Relaxed structures from a DFT study of the (10-15)[1-210] symmetric tilt grain boundary in hcp Ru

They can include metastable forms and reference structures, such as a clean host or a free molecule. Learned potentials proposed many of the starting structures, and made any amorphous part.

One form of the boundary (Ru60), relaxed in r2SCAN:
60
Lattice="2.7041 0 0 -1.3521 12.4608 0 0 0 24.5298" pbc="T T T"
Ru 0.676 8.178 0.07
Ru 2.028 3.778 0.713
Ru -0.676 10.336 0.906
Ru 0.676 5.98 1.486
Ru 2.028 0.089 1.752
Ru 0.676 2.322 2.436
Ru -0.676 8.158 2.399
Ru 0.676 10.342 3.138
Ru 2.028 4.57 3.204
Ru 0.676 0.13 4.063
Ru 0.676 6.694 4.085
Ru 2.028 2.433 4.612
Ru -0.676 8.814 4.964
Ru 0.676 4.445 5.483
Ru 0.676 10.988 5.6
Ru 2.028 1.174 6.625
Ru 0.676 7.193 6.715
Ru 2.028 5.119 7.573
Ru -0.676 11.645 7.632
Ru 0.676 9.45 8.077
Ru 0.676 2.821 8.196
Ru -0.676 7.272 8.947
Ru 2.028 0.69 9.237
Ru 0.676 5.018 9.806
Ru -0.676 10.846 9.974
Ru 2.028 2.865 10.562
Ru 0.676 8.707 10.715
Ru 0.676 0.626 11.438
Ru -0.676 6.486 11.486
Ru 0.676 4.283 12.335
Ru 0.676 10.928 12.253
Ru -0.676 8.683 12.978
Ru 2.028 2.125 13.171
Ru 0.676 6.481 13.751
Ru -0.676 12.372 14.017
Ru 2.028 4.303 14.664
Ru 0.676 10.139 14.701
Ru 0.676 2.119 15.403
Ru -0.676 7.891 15.469
Ru 0.676 12.331 16.328
Ru 0.676 5.767 16.35
Ru -0.676 10.027 16.877
Ru 2.028 3.646 17.229
Ru 0.676 8.015 17.748
Ru 0.676 1.473 17.865
Ru -0.676 11.287 18.89
Ru 0.676 5.268 18.98
Ru -0.676 7.342 19.838
Ru 2.028 0.816 19.897
Ru 0.676 3.01 20.342
Ru 0.676 9.64 20.461
Ru 2.028 5.189 21.212
Ru -0.676 11.771 21.502
Ru 0.676 7.443 22.071
Ru 2.028 1.614 22.239
Ru -0.676 9.596 22.827
Ru 0.676 3.753 22.98
Ru 0.676 11.834 23.703
Ru 2.028 5.975 23.751
Ru 0.676 1.532 24.518

One form of the boundary (Ru60), relaxed in r2SCAN:
60
Lattice="2.7041 0 0 -1.3521 12.4608 0 0 0 24.6022" pbc="T T T"
Ru 0.676 7.676 0.085
Ru 2.028 3.32 0.756
Ru -0.676 9.859 0.929
Ru 0.676 5.486 1.608
Ru 0.676 12.097 1.709
Ru 0.676 1.833 2.395
Ru -0.676 7.65 2.397
Ru 0.676 9.915 3.128
Ru 2.028 4.071 3.397
Ru -0.676 12.104 4.062
Ru 0.676 6.252 4.236
Ru 2.028 1.823 4.535
Ru -0.676 8.447 4.8
Ru 0.676 3.953 5.723
Ru 0.676 10.578 5.671
Ru 0.676 7.652 6.837
Ru 2.028 1.891 6.887
Ru -0.676 12.064 7.375
Ru 2.028 5.562 7.508
Ru 0.676 9.943 8.234
Ru 0.676 3.351 8.435
Ru -0.676 7.737 9.071
Ru 2.028 1.106 9.277
Ru 0.676 5.537 9.814
Ru -0.676 11.369 9.938
Ru 2.028 3.32 10.671
Ru 0.676 9.169 10.811
Ru 0.676 1.102 11.473
Ru -0.676 6.96 11.587
Ru 0.676 11.386 12.243
Ru 0.676 4.785 12.386
Ru -0.676 9.141 13.058
Ru 2.028 2.601 13.23
Ru 0.676 6.975 13.909
Ru 0.676 0.364 14.01
Ru 2.028 4.811 14.698
Ru 0.676 10.628 14.696
Ru 0.676 2.546 15.429
Ru -0.676 8.39 15.698
Ru 2.028 0.356 16.363
Ru 0.676 6.209 16.537
Ru -0.676 10.637 16.837
Ru 2.028 4.014 17.101
Ru 0.676 1.883 17.972
Ru 0.676 8.507 18.024
Ru 0.676 4.809 19.138
Ru -0.676 10.57 19.188
Ru 2.028 0.396 19.676
Ru -0.676 6.899 19.809
Ru 0.676 2.518 20.535
Ru 0.676 9.11 20.736
Ru 2.028 4.724 21.372
Ru -0.676 11.355 21.578
Ru 0.676 6.924 22.115
Ru 2.028 1.092 22.239
Ru -0.676 9.141 22.972
Ru 0.676 3.292 23.112
Ru 0.676 11.358 23.774
Ru 2.028 5.5 23.888
Ru 0.676 1.075 24.544

One form of the boundary (Ru66), relaxed in r2SCAN:
66
Lattice="2.7041 0 0 -1.3521 12.4608 0 0 0 26.9157" pbc="T T T"
Ru 0.676 6.712 0.05
Ru 2.028 2.262 0.802
Ru -0.676 8.884 0.839
Ru 0.676 4.49 1.596
Ru 0.676 11.086 1.682
Ru -0.676 6.657 2.313
Ru 0.676 0.83 2.543
Ru 0.676 8.9 3.108
Ru 2.028 2.999 3.308
Ru -0.676 11.118 3.924
Ru 0.676 5.217 4.18
Ru -0.676 7.418 4.734
Ru 2.028 0.821 4.901
Ru 0.676 3.06 5.554
Ru 0.676 9.659 5.612
Ru 2.028 5.073 6.531
Ru -0.676 11.768 6.58
Ru 0.676 7.413 6.911
Ru 2.028 2.693 7.773
Ru -0.676 9.409 7.765
Ru 0.676 0.647 8.613
Ru -0.676 6.472 8.86
Ru 0.676 4.344 9.333
Ru 0.676 10.883 9.465
Ru 2.028 2.095 10.326
Ru -0.676 8.758 10.28
Ru 0.676 6.539 11.055
Ru -0.676 12.413 11.171
Ru 2.028 4.31 11.709
Ru 0.676 10.18 11.969
Ru 0.676 2.124 12.575
Ru -0.676 7.989 12.804
Ru 0.676 12.364 13.41
Ru 0.676 5.749 13.507
Ru 2.028 3.577 14.297
Ru -0.676 10.198 14.26
Ru 0.676 1.375 15.14
Ru 0.676 7.971 15.054
Ru 2.028 5.804 15.77
Ru 0.676 11.631 16.001
Ru 0.676 3.561 16.566
Ru -0.676 9.461 16.766
Ru 2.028 1.343 17.382
Ru 0.676 7.244 17.638
Ru 2.028 5.043 18.192
Ru -0.676 11.639 18.359
Ru 0.676 9.401 19.012
Ru 0.676 2.802 19.069
Ru 2.028 0.693 20.038
Ru -0.676 7.388 19.989
Ru 0.676 5.048 20.369
Ru 2.028 3.051 21.223
Ru -0.676 9.768 21.231
Ru 0.676 11.814 22.071
Ru 2.028 5.988 22.318
Ru 0.676 8.116 22.791
Ru 0.676 1.578 22.923
Ru 2.028 3.703 23.738
Ru -0.676 10.365 23.784
Ru 0.676 5.922 24.513
Ru 2.028 0.048 24.629
Ru -0.676 8.151 25.167
Ru 0.676 2.281 25.427
Ru 0.676 10.336 26.033
Ru 2.028 4.472 26.262
Ru 0.676 0.097 26.868

The cleaved cell (Ru60), relaxed in r2SCAN:
60
Lattice="2.7041 0 0 -1.3521 12.4608 0 0 0 37.5298" pbc="T T F"
Ru 2.03 1.309 7.094
Ru 0.678 7.181 7.226
Ru -0.674 11.684 7.855
Ru 2.03 5.084 7.969
Ru 0.678 9.448 8.559
Ru 0.678 2.854 8.657
Ru -0.674 7.243 9.355
Ru 2.03 0.624 9.506
Ru 0.678 5.02 10.169
Ru -0.674 10.889 10.292
Ru 2.03 2.832 10.956
Ru 0.678 8.712 11.08
Ru 0.678 0.629 11.77
Ru -0.674 6.478 11.869
Ru 0.678 10.917 12.583
Ru 0.678 4.27 12.697
Ru -0.674 8.673 13.335
Ru 2.03 2.101 13.529
Ru 0.678 6.469 14.117
Ru -0.674 12.365 14.352
Ru 2.03 4.292 15.026
Ru 0.678 10.131 15.052
Ru 0.678 2.11 15.763
Ru -0.674 7.885 15.828
Ru 0.678 5.748 16.722
Ru 0.678 12.313 16.668
Ru -0.674 10.017 17.227
Ru 2.03 3.626 17.587
Ru 0.678 8.001 18.099
Ru 0.678 1.446 18.212
Ru -0.674 11.283 19.243
Ru 0.678 5.268 19.341
Ru 2.03 0.818 20.25
Ru -0.674 7.343 20.202
Ru 0.678 3.011 20.697
Ru 0.678 9.635 20.818
Ru 2.03 5.194 21.577
Ru -0.674 11.784 21.85
Ru 0.678 7.437 22.428
Ru 2.03 1.62 22.593
Ru -0.674 9.605 23.17
Ru 0.678 3.764 23.344
Ru 2.03 5.972 24.131
Ru 0.678 11.849 24.05
Ru 0.678 1.556 24.875
Ru 0.678 8.185 24.934
Ru 2.03 3.777 25.616
Ru -0.674 10.355 25.763
Ru 0.678 5.986 26.413
Ru 2.03 0.115 26.603
Ru -0.674 8.167 27.222
Ru 0.678 2.319 27.357
Ru 0.678 10.363 28.021
Ru 2.03 4.53 28.145
Ru 0.678 0.144 28.89
Ru 0.678 6.733 28.943
Ru 2.03 2.383 29.552
Ru -0.674 8.957 29.667
Ru 0.678 4.483 30.283
Ru 0.678 11.042 30.436

The cleaved cell (Ru60), relaxed in r2SCAN:
60
Lattice="2.7041 0 0 -1.3521 12.4608 0 0 0 37.5298" pbc="T T F"
Ru 0.67 11.638 6.85
Ru 0.67 3.557 7.478
Ru -0.682 9.542 7.567
Ru 2.022 1.462 8.174
Ru 0.67 7.301 8.351
Ru 2.022 5.107 9.034
Ru -0.682 11.674 8.986
Ru 0.67 9.475 9.763
Ru 0.67 2.859 9.885
Ru -0.681 7.265 10.53
Ru 2.023 0.69 10.703
Ru 0.671 5.059 11.33
Ru -0.681 10.927 11.499
Ru 2.023 2.875 12.17
Ru 0.671 8.725 12.28
Ru 0.671 0.67 12.971
Ru -0.681 6.511 13.055
Ru 0.672 10.955 13.776
Ru 0.672 4.326 13.904
Ru -0.681 8.707 14.535
Ru 2.024 2.148 14.723
Ru 0.672 6.51 15.327
Ru -0.679 12.4 15.543
Ru 2.026 4.326 16.227
Ru 0.672 10.167 16.234
Ru 0.673 2.135 16.942
Ru -0.678 7.918 17.046
Ru 0.675 12.349 17.833
Ru 0.674 5.78 17.914
Ru -0.68 10.069 18.408
Ru 2.028 3.646 18.791
Ru 0.675 8.06 19.329
Ru 0.68 1.466 19.411
Ru -0.662 11.206 20.475
Ru 0.683 5.219 20.556
Ru 2.037 0.768 21.425
Ru -0.671 7.296 21.386
Ru 0.686 2.957 21.921
Ru 0.686 9.591 22.039
Ru 2.037 5.148 22.78
Ru -0.667 11.732 23.071
Ru 0.684 7.389 23.632
Ru 2.039 1.563 23.782
Ru -0.666 9.55 24.403
Ru 0.686 3.711 24.545
Ru 2.038 5.927 25.332
Ru 0.686 11.779 25.26
Ru 0.687 1.516 26.058
Ru 0.687 8.124 26.165
Ru 2.039 3.74 26.813
Ru -0.665 10.305 26.989
Ru 0.687 5.907 27.619
Ru 2.039 0.056 27.784
Ru -0.665 8.151 28.48
Ru 0.687 2.265 28.553
Ru 0.687 10.339 29.17
Ru 2.039 4.518 29.347
Ru 0.687 0.13 29.978
Ru 0.687 6.61 30.029
Ru 2.039 2.234 30.679
